Relaxed structures from a DFT study of the aqueous cleavage of the Si-N bond of Si(OH)3-N(SiH3)2 (a cluster model of silicon nitride) by H2F3⁻; 3 further explicit waters

They can include metastable forms and fragments. Learned potentials proposed many of the starting structures.

The reactants' complex (3 F, 17 H, 1 N, 6 O and 3 Si atoms, charge -1, singlet), relaxed in B3LYP-D4 in a continuum of water:
30
pbc="F F F"
O 1.693 0.184 -0.372
Si 0.491 0.005 0.719
O -0.537 1.273 0.75
O -0.308 -1.396 0.373
N 1.201 -0.154 2.277
Si 0.959 -1.617 3.198
Si 2.161 1.126 2.972
F -2.991 -1.335 0.431
F -1.913 2.009 -1.366
F -0.573 2.581 -3.156
O 1.063 0.451 -3.006
O -0.629 -1.688 -2.457
O -2.885 -0.395 -1.743
H 1.478 0.31 -1.33
H -1.027 1.553 -0.065
H -1.28 -1.423 0.533
H -0.477 -1.882 3.454
H 1.647 -1.415 4.5
H 1.548 -2.804 2.531
H 3.533 0.652 3.286
H 2.243 2.239 1.997
H 1.556 1.627 4.232
H -2.579 0.546 -1.633
H -1.195 2.338 -2.34
H 0.531 1.266 -3.161
H 1.79 0.475 -3.647
H -0.019 -0.988 -2.78
H -0.401 -1.772 -1.508
H -2.098 -0.87 -2.134
H -2.984 -0.898 -0.554

The products' complex (3 F, 17 H, 1 N, 6 O and 3 Si atoms, charge -1, singlet), relaxed in B3LYP-D4 in a continuum of water:
30
pbc="F F F"
O 1.422 -1.863 0.383
Si 0.875 -2.035 -1.125
O -0.627 -2.657 -1.227
O 0.998 -0.699 -2.03
N -1.562 -0.048 1.186
Si -1.242 -1.138 2.489
Si -2.957 0.02 0.179
F 1.756 -3.217 -1.787
F 0.307 2.229 1.154
F 0.608 3.045 -0.959
O 2.304 0.483 1.268
O -0.871 1.379 -2.595
O 2.642 1.249 -1.4
H 1.733 -0.983 0.737
H -1.391 -2.071 -1.105
H 1.676 0.017 -1.812
H 0.079 -0.812 3.072
H -2.274 -1.025 3.558
H -1.261 -2.554 2.04
H -4.121 -0.529 0.923
H -2.815 -0.817 -1.051
H -3.231 1.412 -0.248
H -0.882 0.714 1.076
H 0.443 2.655 0.105
H 2.789 0.495 2.107
H 1.571 1.14 1.358
H -0.41 2.036 -2.034
H -0.352 0.563 -2.452
H 2.798 1.022 -0.458
H 1.994 1.986 -1.35

An intermediate (3 F, 17 H, 1 N, 6 O and 3 Si atoms, charge -1, singlet), relaxed in B3LYP-D4 in a continuum of water:
30
pbc="F F F"
O -0.507 -0.355 1.596
Si -1.561 0.053 0.332
O -0.23 0.749 -0.609
O -2.309 1.559 0.347
N -1.871 -1.131 -0.93
Si -1.38 -0.795 -2.563
Si -2.749 -2.579 -0.543
F -2.89 -0.608 1.283
F 3.011 2.295 -0.223
F 0.9 3.291 -0.275
O 2.103 -0.025 -0.74
O 2.15 -0.944 1.658
O 3.319 1.475 2.329
H -0.964 -0.787 2.332
H -0.072 1.704 -0.479
H -3.146 1.563 0.833
H -2.119 -1.738 -3.448
H 0.064 -1.012 -2.832
H -1.747 0.573 -3.004
H -2.261 -3.213 0.707
H -2.519 -3.559 -1.638
H -4.221 -2.398 -0.441
H 2.587 -0.145 2.041
H 1.847 2.882 -0.25
H 1.053 0.247 -0.724
H 2.567 0.865 -0.614
H 1.179 -0.758 1.726
H 2.223 -0.499 0.162
H 3.283 1.838 1.413
H 4.261 1.452 2.556

An intermediate (3 F, 17 H, 1 N, 6 O and 3 Si atoms, charge -1, singlet), relaxed in B3LYP-D4 in a continuum of water:
30
pbc="F F F"
O -0.845 2.496 -0.926
Si -0.134 0.995 -0.837
O 1.289 0.788 -0.039
O -1.04 -0.351 -1.178
N -0.985 1.025 1.135
Si 0.122 1.79 2.316
Si -2.656 1.661 1.144
F 0.512 1.078 -2.392
F 1.246 -3.042 0.886
F 2.299 -2.735 -1.129
O 0.221 -2.252 -2.843
O 3.397 -0.32 -1.321
O -1.162 -1.897 1.054
H -0.742 2.935 -1.783
H 2.069 0.486 -0.571
H -1.231 -0.963 -0.429
H 1.105 0.801 2.795
H -0.707 2.229 3.47
H 0.748 2.986 1.723
H -3.365 1.268 -0.089
H -2.601 3.128 1.307
H -3.354 1.071 2.313
H -0.304 -2.383 1.02
H 1.748 -2.896 -0.064
H -0.255 -1.556 -2.341
H 0.99 -2.46 -2.271
H 3.038 -1.242 -1.3
H 3.471 -0.099 -2.261
H -1.846 -2.56 1.235
H -1.03 0.019 1.376
